Relaxed point defects in Cu2MgSiSeS3 (Cm)

Each is one defect in a periodic cell, named by the atoms that it adds and removes. Nearby atoms may have rearranged, and its site needn't be the most stable one. Unless it was free, the lattice is the bulk crystal's, which may come from another functional.

One interstitial H atom (Cu12HMg6S18Se6Si6, atomic moments summing to 0.8 μB), relaxed in HSE06:
49
Lattice="3.8037 -7.7185 -5.1975 3.926 -7.7185 5.186 -7.7297 -7.7185 0.0116" pbc="T T T"
S -1.979 -13.292 -4.017
S 1.876 -9.466 -3.971
Mg -2.009 -15.468 -2.917
Si -1.962 -11.64 -2.673
Mg 1.947 -11.608 -2.736
Si 1.838 -7.731 -2.726
S 0.086 -15.454 -1.667
S 0.122 -7.74 -1.461
Se 3.622 -15.444 -1.374
S -3.693 -11.605 -1.424
S 4.027 -11.564 -1.43
Se 3.674 -7.715 -1.4
Se -0.157 -3.836 -1.38
Se -0.201 -19.149 -1.298
Se -0.168 -11.75 -1.289
Se -4.07 -7.725 -1.312
Cu 0.017 -21.239 -0.067
Cu 3.919 -17.486 -0.066
Cu 3.914 -13.408 -0.071
Cu 0.047 -9.623 -0.12
Cu 0.079 -5.899 -0.085
Cu -3.861 -13.426 -0.018
Cu -3.814 -9.786 -0.036
Cu 3.885 -9.736 -0.047
Cu -3.821 -5.677 -0.031
Cu -0.006 -1.83 -0.025
Cu 0.101 -16.882 0.181
Cu 0.076 -13.97 0.15
H 0.337 -15.418 0.966
S -1.875 -5.984 1.149
S -1.953 -17.145 1.248
S 5.808 -13.736 1.176
S 2.014 -13.24 1.21
S -5.788 -9.914 1.157
S 1.942 -9.812 1.197
S -1.877 -9.464 1.156
S 1.956 -5.586 1.243
S 2.032 -17.642 1.252
S -1.96 -13.705 1.259
Mg -1.82 -19.32 2.417
Mg 1.935 -15.432 2.362
Si -1.93 -7.723 2.382
Si -1.968 -15.431 2.534
Mg -1.868 -11.55 2.479
Si 1.949 -11.531 2.466
Mg 1.997 -7.711 2.474
Si 1.937 -3.85 2.494
S 0.238 -11.578 3.745
S -3.669 -15.408 3.818

One interstitial H atom (Cu12HMg6S18Se6Si6, charge -1), loosely relaxed in HSE06:
49
Lattice="3.8037 -7.7185 -5.1975 3.926 -7.7185 5.186 -7.7297 -7.7185 0.0116" pbc="T T T"
S -2.03 -13.32 -3.958
S 1.902 -9.454 -3.967
Mg -1.899 -15.458 -2.717
Si -1.996 -11.601 -2.695
Mg 2.171 -11.606 -2.72
Si 1.875 -7.76 -2.685
Se -0.422 -19.308 -1.501
S 0.165 -15.462 -1.379
S -3.691 -11.595 -1.387
Se -0.127 -11.605 -1.42
S 0.145 -7.8 -1.431
Se 3.671 -15.461 -1.318
Se -4.036 -7.728 -1.319
Se 3.684 -7.75 -1.32
Se -0.197 -3.877 -1.337
S 3.979 -11.609 -1.086
Cu -0.015 -21.208 -0.088
Cu -0.026 -17.406 -0.099
Cu 0.036 -5.993 -0.064
Cu 0.048 -1.769 -0.059
Cu 3.884 -17.492 0.021
Cu 0.014 -13.604 -0.037
Cu -3.838 -13.425 0.02
Cu -3.825 -9.774 0.011
Cu -0.01 -9.626 -0.016
Cu -3.861 -5.717 0.044
Cu 3.857 -13.526 0.14
Cu 3.864 -9.698 0.131
S 1.895 -17.616 1.199
S -1.903 -13.699 1.246
S -5.787 -9.803 1.205
S -1.915 -6.042 1.237
S 1.932 -5.669 1.196
S -1.897 -17.142 1.27
S 5.832 -13.748 1.261
S 1.884 -13.328 1.287
S 1.88 -9.87 1.282
S -1.915 -9.483 1.276
H 0.105 -3.868 1.473
Si 1.403 -3.877 2.319
Mg 2.011 -15.492 2.44
Mg -1.845 -19.305 2.459
Si -1.929 -15.418 2.516
Si 1.888 -11.599 2.539
Si -1.946 -7.745 2.514
Mg 2.013 -7.721 2.478
Mg -1.977 -11.599 2.576
S -3.643 -15.388 3.78
S 0.181 -11.602 3.826

As in place of one Se atom (AsCu12Mg6S18Se5Si6, charge +1), relaxed in r2SCAN:
48
Lattice="3.8037 -7.7185 -5.1975 3.926 -7.7185 5.186 -7.7297 -7.7185 0.0116" pbc="T T T"
S 1.844 -9.382 -3.999
S -2.54 -13.587 -3.494
Mg -1.551 -15.78 -2.841
Mg 1.887 -11.501 -2.772
Si 1.885 -7.601 -2.786
Si -2.134 -11.644 -2.528
As -3.772 -15.084 -1.657
Se -0.211 -19.279 -1.353
S 3.961 -11.504 -1.45
S 0.221 -7.716 -1.396
S 0.245 -15.442 -1.299
Se 3.718 -15.396 -1.268
Se -0.226 -11.622 -1.315
Se -4.045 -7.719 -1.329
Se -0.211 -3.856 -1.344
S -3.785 -11.455 -1.198
Cu -3.418 -5.716 -0.327
Cu 3.735 -13.283 -0.057
Cu -0.101 -21.279 -0.038
Cu 3.827 -17.447 0.048
Cu 0.01 -17.293 0.031
Cu -0.032 -13.616 0.045
Cu -3.967 -13.441 -0.048
Cu -0.001 -9.551 -0.048
Cu -0.013 -5.906 -0.044
Cu -0.068 -1.829 -0.034
Cu 3.936 -9.903 0.117
Cu -3.839 -9.621 0.146
S 5.661 -13.593 1.133
S -5.86 -10.022 1.106
S 1.892 -17.744 1.23
S -1.924 -17.107 1.227
S -1.981 -13.676 1.227
S 1.926 -9.849 1.158
S -1.89 -9.391 1.25
S 1.89 -5.69 1.23
S 1.878 -13.332 1.25
S -1.904 -5.956 1.271
Mg 2.07 -15.532 2.438
Mg -1.84 -19.255 2.498
Si -1.973 -15.378 2.517
Mg -1.855 -11.558 2.451
Si 1.907 -11.579 2.477
Mg 2.035 -7.782 2.502
Si 1.891 -3.942 2.465
Si -1.884 -7.69 2.559
S 0.201 -11.504 3.804
S -3.65 -15.419 3.852

As in place of one Se atom (AsCu24Mg12S36Se11Si12, charge -1), relaxed in r2SCAN:
96
Lattice="-11.6557 0 -5.1744 -0.1223 7.7185 -10.3835 -0.1223 -7.7185 -10.3835" pbc="T T T"
Mg -9.968 0.003 -23.457
S -7.848 0 -22.15
Se -4.317 -0.002 -22.072
Cu -7.993 -1.815 -20.753
Cu -7.987 1.812 -20.755
S -6.063 -2.141 -19.544
S -9.915 -1.735 -19.512
S -9.916 1.739 -19.516
S -6.062 2.146 -19.543
Mg -9.843 -3.856 -18.278
Si -9.938 0.004 -18.254
Mg -5.964 0.001 -18.309
Mg -9.843 3.856 -18.28
Si -2.127 0.002 -18.179
S -7.77 -3.863 -16.951
S -11.659 0.002 -16.966
S -3.944 -0.001 -16.971
S -7.771 3.864 -16.951
Se -4.237 -3.862 -16.899
Se -8.109 0 -16.887
Se -4.239 3.859 -16.897
As -0.347 0 -16.804
Cu -7.903 -5.679 -15.564
Cu -7.897 -2.035 -15.573
Cu -0.188 -2.004 -15.622
Cu -11.776 -1.817 -15.569
Cu -4.041 -1.813 -15.582
Cu -11.775 1.819 -15.57
Cu -4.038 1.808 -15.581
Cu -7.905 2.037 -15.568
Cu -0.195 2.005 -15.622
Cu -7.9 5.676 -15.563
S -5.98 -5.996 -14.35
S -9.844 -5.565 -14.357
S -2.122 -2.19 -14.373
S -9.845 -2.123 -14.355
S -9.847 2.13 -14.351
S -2.122 2.192 -14.372
S -9.844 5.57 -14.358
S -5.981 -1.721 -14.345
S -5.983 1.725 -14.346
S -5.979 5.998 -14.348
Mg -1.993 0 -13.256
Si -9.876 -3.853 -13.064
Mg -5.913 -3.859 -13.113
Si -2.16 -3.871 -13.057
Mg -9.764 0.002 -13.108
Si -5.991 0.002 -13.059
Si -9.882 3.861 -13.064
Mg -5.913 3.86 -13.111
Si -2.16 3.878 -13.061
S -3.87 -3.868 -11.758
S -11.565 -3.835 -11.75
S -7.703 0.001 -11.758
S -3.868 3.867 -11.758
Se -8.049 -3.861 -11.693
Se -0.33 -3.869 -11.692
Se -4.126 -0.002 -11.747
S -11.568 3.836 -11.749
Se -8.052 3.861 -11.698
Se -0.33 3.868 -11.695
Cu -0.141 -5.906 -10.354
Cu -3.997 -5.683 -10.368
Cu -11.706 -2.027 -10.362
Cu -3.971 -2.024 -10.396
Cu -7.845 -1.826 -10.378
Cu -7.845 1.827 -10.38
Cu -11.715 2.029 -10.357
Cu -3.978 2.021 -10.397
Cu -3.994 5.679 -10.368
Cu -0.143 5.901 -10.354
S -2.091 -6.003 -9.159
S -5.915 -2.128 -9.165
S -2.057 -1.728 -9.158
S -2.06 1.731 -9.16
S -5.918 2.132 -9.164
S -2.09 6.006 -9.158
S -9.783 -1.721 -9.146
S -9.785 1.724 -9.147
Si -5.944 -3.853 -7.872
Mg -1.959 -3.898 -7.929
Si -9.81 0.002 -7.854
Mg -5.842 0.001 -7.922
Si -2.077 0.003 -7.88
Si -5.944 3.859 -7.873
Mg -1.958 3.899 -7.931
S -3.786 -0.001 -6.58
S -11.506 -0.001 -6.543
Se -7.976 0 -6.497
Se -0.251 0.001 -6.514
Cu -3.921 -1.823 -5.192
Cu -3.918 1.819 -5.194
S -1.999 -2.108 -3.963
S -2.003 2.113 -3.959
Si -5.896 0.002 -2.669
Mg -1.917 0 -2.694

As in place of one Se atom (AsCu24Mg12S36Se11Si12, atomic moments summing to 0.7 μB), relaxed in r2SCAN:
96
Lattice="-11.6557 0 -5.1744 -0.1223 7.7185 -10.3835 -0.1223 -7.7185 -10.3835" pbc="T T T"
Mg -9.9 -0.005 -23.505
S -7.831 0.001 -22.153
Se -4.3 0 -22.083
Cu -7.975 -1.817 -20.767
Cu -7.963 1.814 -20.762
Cu -11.834 -1.996 -20.743
Cu -11.834 1.992 -20.742
S -6.057 -2.134 -19.548
S -9.898 -1.712 -19.523
S -9.893 1.733 -19.518
S -6.048 2.141 -19.542
Mg -9.836 -3.867 -18.287
Mg -5.98 0 -18.308
Mg -9.836 3.877 -18.281
Si -9.938 0.01 -18.23
Si -2.163 -0.001 -18.208
S -7.777 -3.854 -16.951
S -3.947 0.001 -16.977
S -7.775 3.859 -16.952
Se -4.248 -3.854 -16.898
S -11.655 0.003 -16.949
Se -8.117 -0.002 -16.868
Se -4.245 3.857 -16.89
As -0.32 0.005 -16.843
Cu -7.9 -5.682 -15.576
Cu -7.917 -2.044 -15.554
Cu -4.057 -1.807 -15.586
Cu -4.054 1.807 -15.583
Cu -7.921 2.042 -15.557
Cu -7.889 5.684 -15.578
S -5.981 -5.992 -14.356
S -9.843 -5.576 -14.37
S -2.144 -2.149 -14.356
S -2.142 2.16 -14.356
S -9.84 5.576 -14.379
S -5.977 6.001 -14.351
S -9.865 -2.134 -14.336
S -5.99 -1.721 -14.344
S -5.991 1.726 -14.346
S -9.866 2.141 -14.341
Mg -2.036 0.007 -13.162
Si -9.874 -3.874 -13.068
Mg -5.911 -3.86 -13.113
Si -2.156 -3.865 -13.061
Mg -9.772 0.005 -13.104
Si -6.009 0.004 -13.059
Si -9.875 3.88 -13.074
Mg -5.911 3.864 -13.114
Si -2.16 3.875 -13.062
S -11.587 -3.894 -11.757
S -3.859 -3.862 -11.76
S -7.717 0 -11.758
S -11.594 3.902 -11.768
S -3.863 3.868 -11.76
Se -8.056 -3.867 -11.694
Se -0.326 -3.861 -11.7
Se -4.169 0.002 -11.711
Se -8.057 3.866 -11.702
Se -0.329 3.866 -11.703
Cu -0.135 -5.902 -10.375
Cu -3.985 -5.685 -10.375
Cu -3.98 -2.033 -10.387
Cu -7.852 -1.827 -10.38
Cu -0.127 -1.82 -10.389
Cu -7.853 1.827 -10.384
Cu -0.127 1.826 -10.394
Cu -3.99 2.037 -10.387
Cu -3.987 5.685 -10.374
Cu -0.135 5.902 -10.375
S -2.072 -6.003 -9.157
S -5.926 -2.136 -9.165
S -9.795 -1.719 -9.161
S -2.063 -1.724 -9.16
S -9.8 1.73 -9.165
S -2.066 1.726 -9.167
S -5.931 2.14 -9.166
S -2.076 6.007 -9.164
Mg -1.999 3.88 -7.953
Si -5.947 -3.856 -7.871
Mg -1.993 -3.878 -7.938
Si -9.821 0.006 -7.871
Mg -5.848 0.002 -7.931
Si -2.087 0.005 -7.879
Si -5.952 3.864 -7.876
S -11.518 0.002 -6.56
S -3.794 0.002 -6.581
Se -7.987 0.002 -6.513
Se -0.261 0.007 -6.51
Cu -0.061 -2.056 -5.21
Cu -3.922 -1.821 -5.197
Cu -3.922 1.824 -5.201
Cu -0.074 2.072 -5.213
S -2.002 -2.125 -3.976
S -2.007 2.135 -3.975
Si -5.883 0.006 -2.679
Mg -1.918 0.003 -2.729

Zn in place of one Cu atom (Cu11Mg6S18Se6Si6Zn, charge -1), relaxed in r2SCAN:
48
Lattice="3.8037 -7.7185 -5.1975 3.926 -7.7185 5.186 -7.7297 -7.7185 0.0116" pbc="T T T"
S -1.774 -13.482 -3.99
S 1.864 -9.49 -3.954
Si -2.532 -11.648 -2.887
Mg -1.882 -15.5 -2.697
Si 1.832 -7.767 -2.681
Mg -5.588 -11.556 -2.647
Mg 1.819 -11.581 -2.608
Se -0.148 -19.192 -1.477
S 0.181 -15.355 -1.387
S 3.993 -11.579 -1.356
Se -0.414 -11.546 -1.443
Se -4.009 -7.77 -1.351
S 0.14 -7.739 -1.362
Se -0.146 -3.838 -1.376
Se 3.718 -15.459 -1.329
Se 3.67 -7.713 -1.332
S -3.757 -11.563 -1.048
Cu -0.011 -13.471 -0.079
Cu -0.017 -9.641 -0.06
Cu 0.027 -5.877 -0.06
Cu -3.715 -5.739 -0.077
Cu -0.049 -1.794 -0.06
Cu 3.878 -17.511 -0.01
Cu 0.023 -17.168 -0.039
Cu 3.805 -13.43 -0.033
Cu 3.891 -9.744 0.011
Cu -3.889 -13.489 0.131
Cu -3.888 -9.673 0.166
Zn -0.026 -20.392 0.655
S 1.923 -17.541 1.154
S -1.919 -17.162 1.223
S -1.911 -13.761 1.207
S 5.674 -13.759 1.244
S 1.891 -13.303 1.199
S -5.895 -9.866 1.235
S 1.912 -9.865 1.178
S -1.911 -9.371 1.231
S -1.86 -5.937 1.239
S 1.879 -5.633 1.262
Mg -1.767 -11.581 2.307
Mg 2.041 -15.469 2.411
Si -1.951 -15.454 2.524
Si 1.939 -11.58 2.476
Mg 2.084 -7.771 2.482
Si -1.915 -7.668 2.513
Si 1.855 -3.88 2.486
S -3.623 -15.376 3.836
S 0.226 -11.591 3.777

Zn in place of one Cu atom (Cu11Mg6S18Se6Si6Zn, charge -3), loosely relaxed in r2SCAN:
48
Lattice="3.8037 -7.7185 -5.1975 3.926 -7.7185 5.186 -7.7297 -7.7185 0.0116" pbc="T T T"
S 1.866 -9.555 -3.94
S -1.924 -14.003 -3.754
Si -1.86 -11.518 -3.246
Mg 2.079 -11.647 -2.558
Si 1.816 -7.861 -2.624
Mg -1.922 -15.971 -2.544
Mg -1.9 -7.382 -2.436
S -3.622 -11.55 -1.588
S 4.29 -11.615 -1.473
Se -0.143 -3.85 -1.504
S 0.158 -15.414 -1.386
Se 3.687 -15.382 -1.44
Se -0.117 -11.608 -1.349
Se 3.633 -7.781 -1.276
Se -4.158 -7.643 -1.301
S 0.188 -7.775 -1.237
Se 0.14 -19.283 -0.184
Cu -3.847 -9.808 -0.155
Cu -3.824 -13.293 -0.142
Cu 3.839 -13.345 -0.056
Cu 3.913 -9.886 -0.061
Cu -0.084 -5.811 -0.092
Cu -0.091 -1.874 -0.088
Cu 3.846 -17.423 -0.034
Cu -0.052 -13.559 0.035
Cu -0.069 -9.688 0.038
Cu -4.005 -5.573 0.097
Zn 0.152 -21.638 0.228
Cu 0.181 -16.843 0.332
S -5.859 -9.951 0.997
S 1.895 -5.642 1.01
S -1.95 -16.982 1.174
S 5.711 -13.895 1.23
S 1.905 -13.239 1.224
S 1.934 -9.85 1.179
S -1.979 -5.968 1.168
S -2.01 -13.54 1.282
S -2.02 -9.487 1.256
S 2.127 -16.933 1.367
Mg -1.592 -19.268 2.127
Si -5.356 -11.638 2.29
Mg 1.925 -7.678 2.251
Si -1.993 -15.311 2.477
Si 1.83 -11.526 2.504
Si -1.99 -7.707 2.456
Mg -2.477 -11.506 2.757
S -3.794 -15.467 3.695
S 0.088 -11.527 3.795

Zn in place of one Cu atom (Cu11Mg6S18Se6Si6Zn, charge -2, atomic moments summing to 0.6 μB), loosely relaxed in r2SCAN:
48
Lattice="3.8037 -7.7185 -5.1975 3.926 -7.7185 5.186 -7.7297 -7.7185 0.0116" pbc="T T T"
S -1.795 -13.576 -4.038
S 1.867 -9.525 -3.948
Si -2.545 -11.613 -2.862
Mg -1.898 -15.489 -2.675
Mg -5.566 -11.571 -2.673
Si 1.798 -7.794 -2.676
Mg 1.828 -11.59 -2.57
Se -0.125 -19.196 -1.498
Se 3.725 -15.439 -1.359
S 0.181 -15.347 -1.385
Se -0.377 -11.56 -1.41
S 4.01 -11.579 -1.356
Se -3.997 -7.789 -1.386
Se -0.134 -3.839 -1.389
S 0.122 -7.756 -1.33
Se 3.642 -7.719 -1.324
S -3.852 -11.564 -0.975
Cu 0.005 -5.874 -0.06
Cu -3.741 -5.754 -0.104
Cu -0.056 -1.794 -0.063
Cu 3.908 -17.495 -0.041
Cu 0.035 -17.176 -0.038
Cu 0.009 -13.476 -0.046
Cu 3.847 -13.423 -0.033
Cu -0.016 -9.663 -0.033
Cu 3.898 -9.748 0.006
Cu -3.911 -13.503 0.164
Cu -3.915 -9.654 0.183
Zn 0.008 -20.401 0.653
S 1.964 -17.454 1.11
S -1.913 -17.169 1.215
S -1.913 -13.763 1.199
S 1.926 -13.295 1.206
S 1.925 -9.853 1.194
S -1.926 -9.352 1.225
S -1.887 -5.921 1.228
S 5.69 -13.788 1.258
S -5.927 -9.828 1.255
S 1.841 -5.639 1.271
Mg -1.763 -11.57 2.278
Mg 2.062 -15.456 2.395
Si -1.948 -15.46 2.512
Si 1.943 -11.575 2.478
Mg 2.093 -7.757 2.474
Si -1.926 -7.65 2.507
Si 1.869 -3.867 2.472
S -3.623 -15.381 3.823
S 0.223 -11.591 3.767

Zn in place of one Cu atom (Cu11Mg6S18Se6Si6Zn, atomic moments summing to 0.5 μB), relaxed in r2SCAN:
48
Lattice="3.8037 -7.7185 -5.1975 3.926 -7.7185 5.186 -7.7297 -7.7185 0.0116" pbc="T T T"
S 1.866 -9.526 -4.02
S -1.952 -13.311 -3.943
Si 1.557 -7.716 -2.781
Mg 1.962 -11.565 -2.728
Si -2.016 -11.542 -2.665
Mg -1.981 -15.459 -2.641
Se -0.117 -19.185 -1.442
S -3.723 -11.56 -1.37
S 4.031 -11.536 -1.397
Se -4.034 -7.706 -1.378
Se 3.509 -7.689 -1.445
S 0.121 -15.416 -1.348
Se 3.664 -15.434 -1.326
Se -0.194 -11.579 -1.31
Se -0.15 -3.891 -1.322
S 0.07 -7.809 -1.129
Zn 0.051 -21.196 -0.099
Cu -3.895 -13.444 -0.067
Cu 3.831 -9.671 -0.082
Cu 3.878 -17.5 -0.029
Cu -0.007 -17.244 0.034
Cu 0.037 -13.603 0.033
Cu 3.914 -13.372 -0.04
Cu -3.886 -9.725 -0.031
Cu -3.847 -5.709 -0.026
Cu -0.005 -1.842 -0.008
Cu -0.006 -5.899 0.073
Cu -0.041 -9.654 0.174
S 5.872 -13.54 1.111
S 1.932 -17.572 1.202
S -1.983 -17.113 1.18
S -1.964 -13.7 1.162
S 1.975 -13.321 1.214
S 1.949 -9.886 1.224
S -5.808 -9.812 1.206
S 1.941 -5.563 1.215
S -2.019 -9.417 1.252
S -1.972 -5.973 1.25
Mg -1.834 -19.222 2.433
Mg -1.745 -11.565 2.355
Mg 1.961 -7.729 2.406
Si -1.931 -15.401 2.46
Mg 2.138 -15.443 2.493
Si 1.954 -11.605 2.509
Si -1.981 -7.697 2.531
Si 1.896 -3.829 2.46
S -3.664 -15.433 3.787
S 0.224 -11.599 3.793

Zn in place of one Cu atom (Cu23Mg12S36Se12Si12Zn, charge +1), relaxed in r2SCAN:
96
Lattice="-11.6557 0 -5.1744 -0.1223 7.7185 -10.3835 -0.1223 -7.7185 -10.3835" pbc="T T T"
Mg -9.866 -0.059 -23.435
S -7.816 0.002 -22.122
Se -4.3 -0.008 -22.079
Cu -11.832 -2.046 -20.751
Cu -7.962 -1.831 -20.753
Cu -7.964 1.822 -20.746
S -6.043 -2.136 -19.533
S -9.911 -1.707 -19.546
S -9.91 1.729 -19.532
S -6.039 2.133 -19.54
Mg -9.764 -3.842 -18.354
Mg -5.977 -0.004 -18.297
Mg -9.834 3.858 -18.287
Si -9.935 0.008 -18.242
Si -2.195 -0.022 -18.243
S -3.901 0.006 -16.961
S -7.768 -3.861 -16.945
Se -4.237 -3.86 -16.889
S -11.645 -0.001 -16.942
Se -8.113 0 -16.876
Se -0.377 0.004 -16.883
S -7.78 3.857 -16.949
Se -4.265 3.852 -16.865
Cu -7.898 -5.696 -15.586
Cu -7.899 -2.037 -15.568
Cu -4.043 -1.821 -15.573
Cu -11.77 1.82 -15.56
Cu -4.046 1.809 -15.558
Cu -7.911 2.039 -15.563
Cu -0.183 2.041 -15.559
Cu -7.905 5.668 -15.559
Cu -11.775 -1.795 -15.532
S -2.115 -2.143 -14.352
S -5.989 -5.991 -14.349
S -9.828 -5.609 -14.322
S -9.845 -2.143 -14.35
S -5.981 -1.721 -14.349
S -5.99 1.721 -14.347
S -9.85 2.139 -14.347
S -2.123 2.13 -14.349
S -9.849 5.577 -14.342
S -5.987 5.999 -14.345
Mg -5.911 -3.853 -13.117
Si -2.176 -3.871 -13.09
Mg -9.766 0.008 -13.11
Si -6.011 0.002 -13.058
Mg -2.051 0 -13.105
Si -9.875 3.851 -13.051
Mg -5.905 3.855 -13.11
Si -2.149 3.853 -13.062
Si -9.884 -3.833 -13.038
S -3.848 -3.858 -11.762
S -7.719 -0.005 -11.757
S -11.585 3.861 -11.755
S -3.851 3.858 -11.76
S -11.584 -3.864 -11.744
Se -8.057 -3.868 -11.693
Se -0.287 -3.802 -11.748
Se -4.187 -0.003 -11.693
Se -8.048 3.859 -11.691
Se -0.319 3.859 -11.699
Zn -0.124 -5.845 -10.441
Cu -3.995 -5.684 -10.399
Cu -11.711 -2.033 -10.373
Cu -3.988 -2.035 -10.38
Cu -7.855 -1.824 -10.372
Cu -7.838 1.822 -10.381
Cu -11.714 2.032 -10.384
Cu -3.984 2.033 -10.381
Cu -3.986 5.672 -10.377
Cu -0.123 5.878 -10.368
S -5.93 -2.144 -9.162
S -2.069 -1.718 -9.162
S -9.792 1.726 -9.165
S -2.06 1.72 -9.171
S -5.922 2.134 -9.156
S -2.062 6.003 -9.167
S -2.076 -5.964 -9.145
S -9.798 -1.717 -9.145
Si -5.954 -3.86 -7.867
Mg -2.012 -3.8 -7.867
Si -9.78 0.012 -7.885
Mg -5.833 -0.004 -7.931
Si -2.085 0.01 -7.874
Mg -1.981 3.848 -7.931
Si -5.938 3.855 -7.869
S -11.535 -0.032 -6.581
S -3.789 -0.002 -6.571
Se -7.982 -0.013 -6.502
Se -0.252 -0.005 -6.519
Cu -3.929 -1.818 -5.183
Cu -3.927 1.818 -5.192
S -1.998 -2.152 -3.984
S -1.995 2.131 -3.983
Mg -1.965 -0.023 -2.781
Si -5.884 0.002 -2.678

Zn in place of one Cu atom (Cu11Mg6S18Se6Si6Zn, charge +1), loosely relaxed in HSE06:
48
Lattice="3.8037 -7.7185 -5.1975 3.926 -7.7185 5.186 -7.7297 -7.7185 0.0116" pbc="T T T"
S 1.856 -9.409 -3.954
S -2.003 -13.309 -3.927
Mg -1.892 -15.471 -2.67
Mg 1.946 -11.561 -2.731
Si -2.02 -11.547 -2.658
Si 1.856 -7.719 -2.665
Se -0.174 -19.245 -1.362
S 0.163 -15.425 -1.368
S -3.722 -11.565 -1.38
S 4.013 -11.561 -1.39
S 0.151 -7.69 -1.394
Se 3.672 -15.424 -1.33
Se -0.202 -11.57 -1.327
Se -4.067 -7.706 -1.32
Se 3.672 -7.694 -1.333
Se -0.211 -3.839 -1.306
Zn -0.009 -21.271 -0.043
Cu 3.866 -17.457 -0.007
Cu -0.014 -17.244 0.043
Cu 0.015 -13.596 0.014
Cu -3.875 -13.392 0.012
Cu 3.853 -13.395 -0.016
Cu -3.861 -9.741 0.007
Cu 3.861 -9.732 -0.012
Cu -0.009 -9.531 -0.004
Cu -0.005 -5.88 0.012
Cu -3.87 -5.685 -0.003
Cu -0.005 -1.823 0.033
S 1.919 -17.576 1.231
S -1.949 -13.696 1.234
S 5.78 -13.676 1.245
S 1.932 -13.288 1.249
S 1.916 -9.866 1.219
S -1.947 -9.401 1.238
S -1.956 -5.979 1.244
S 1.921 -5.575 1.242
S -1.962 -17.13 1.252
S -5.799 -9.854 1.254
Mg -1.794 -11.542 2.417
Mg 1.965 -7.736 2.424
Mg -1.878 -19.234 2.524
Si -1.93 -15.406 2.5
Mg 2.012 -15.43 2.461
Si 1.912 -11.569 2.513
Si -1.95 -7.694 2.52
Si 1.881 -3.862 2.496
S -3.672 -15.437 3.797
S 0.21 -11.563 3.806

Zn in place of one Cu atom (Cu11Mg6S18Se6Si6Zn, atomic moments summing to 0.5 μB), relaxed in HSE06:
48
Lattice="3.8037 -7.7185 -5.1975 3.926 -7.7185 5.186 -7.7297 -7.7185 0.0116" pbc="T T T"
S 1.86 -9.525 -3.997
S -1.961 -13.309 -3.93
Si 1.564 -7.72 -2.783
Mg 1.957 -11.566 -2.721
Si -2.011 -11.544 -2.668
Mg -1.997 -15.458 -2.632
Se -0.117 -19.183 -1.455
Se 3.499 -7.692 -1.458
S 0.123 -15.42 -1.376
S -3.713 -11.557 -1.392
S 4.037 -11.531 -1.42
Se -4.044 -7.705 -1.39
Se 3.66 -15.432 -1.331
Se -0.2 -11.587 -1.32
Se -0.147 -3.887 -1.328
S 0.084 -7.811 -1.151
Zn 0.039 -21.194 -0.095
Cu -3.903 -13.452 -0.078
Cu 3.83 -9.66 -0.093
Cu 3.883 -17.499 -0.039
Cu -0.006 -17.245 0.035
Cu 0.036 -13.606 0.027
Cu 3.913 -13.372 -0.045
Cu -3.888 -9.719 -0.034
Cu -3.85 -5.713 -0.028
Cu -0.012 -1.844 -0.007
Cu -0.009 -5.894 0.063
Cu -0.035 -9.66 0.167
S 5.864 -13.541 1.133
S 1.935 -17.572 1.222
S -1.986 -17.11 1.199
S -1.971 -13.699 1.179
S 1.976 -13.316 1.229
S 1.954 -9.89 1.246
S -5.808 -9.817 1.231
S 1.94 -5.563 1.235
S -2.015 -9.412 1.264
S -1.973 -5.979 1.273
Mg -1.836 -19.222 2.436
Mg -1.744 -11.562 2.353
Mg 1.956 -7.729 2.413
Si -1.929 -15.399 2.456
Mg 2.143 -15.438 2.497
Si 1.967 -11.608 2.509
Si -1.973 -7.7 2.534
Si 1.898 -3.834 2.462
S -3.651 -15.425 3.772
S 0.237 -11.602 3.766

Zn in place of one Cu atom (Cu11Mg6S18Se6Si6Zn, charge -1), relaxed in HSE06:
48
Lattice="3.8037 -7.7185 -5.1975 3.926 -7.7185 5.186 -7.7297 -7.7185 0.0116" pbc="T T T"
S -1.789 -13.476 -3.959
S 1.877 -9.496 -3.932
Si -2.544 -11.638 -2.893
Mg -1.887 -15.506 -2.691
Si 1.837 -7.773 -2.682
Mg -5.577 -11.554 -2.637
Mg 1.797 -11.586 -2.593
Se -0.146 -19.19 -1.502
Se -0.444 -11.554 -1.468
S 0.185 -15.362 -1.404
S 3.99 -11.576 -1.381
Se -4.024 -7.762 -1.364
S 0.15 -7.738 -1.383
Se -0.145 -3.836 -1.397
Se 3.713 -15.456 -1.344
Se 3.663 -7.716 -1.344
S -3.736 -11.561 -1.058
Cu -0.006 -13.463 -0.091
Cu -0.02 -9.656 -0.076
Cu 0.023 -5.868 -0.068
Cu -3.726 -5.738 -0.071
Cu -0.047 -1.79 -0.076
Cu 3.886 -17.502 -0.012
Cu 0.027 -17.177 -0.035
Cu 3.809 -13.43 -0.037
Cu 3.888 -9.74 0.008
Cu -3.887 -13.496 0.131
Cu -3.887 -9.659 0.16
Zn -0.029 -20.401 0.63
S 1.928 -17.546 1.177
S -1.918 -17.169 1.239
S -1.903 -13.765 1.228
S 1.896 -13.306 1.222
S 1.907 -9.862 1.199
S -1.905 -9.37 1.247
S 5.68 -13.763 1.263
S -5.897 -9.876 1.251
S -1.861 -5.942 1.262
S 1.877 -5.633 1.281
Mg -1.76 -11.58 2.31
Mg 2.037 -15.473 2.419
Si -1.956 -15.462 2.52
Si 1.945 -11.579 2.471
Mg 2.086 -7.769 2.493
Si -1.915 -7.671 2.516
Si 1.853 -3.884 2.487
S -3.614 -15.343 3.828
S 0.24 -11.587 3.76
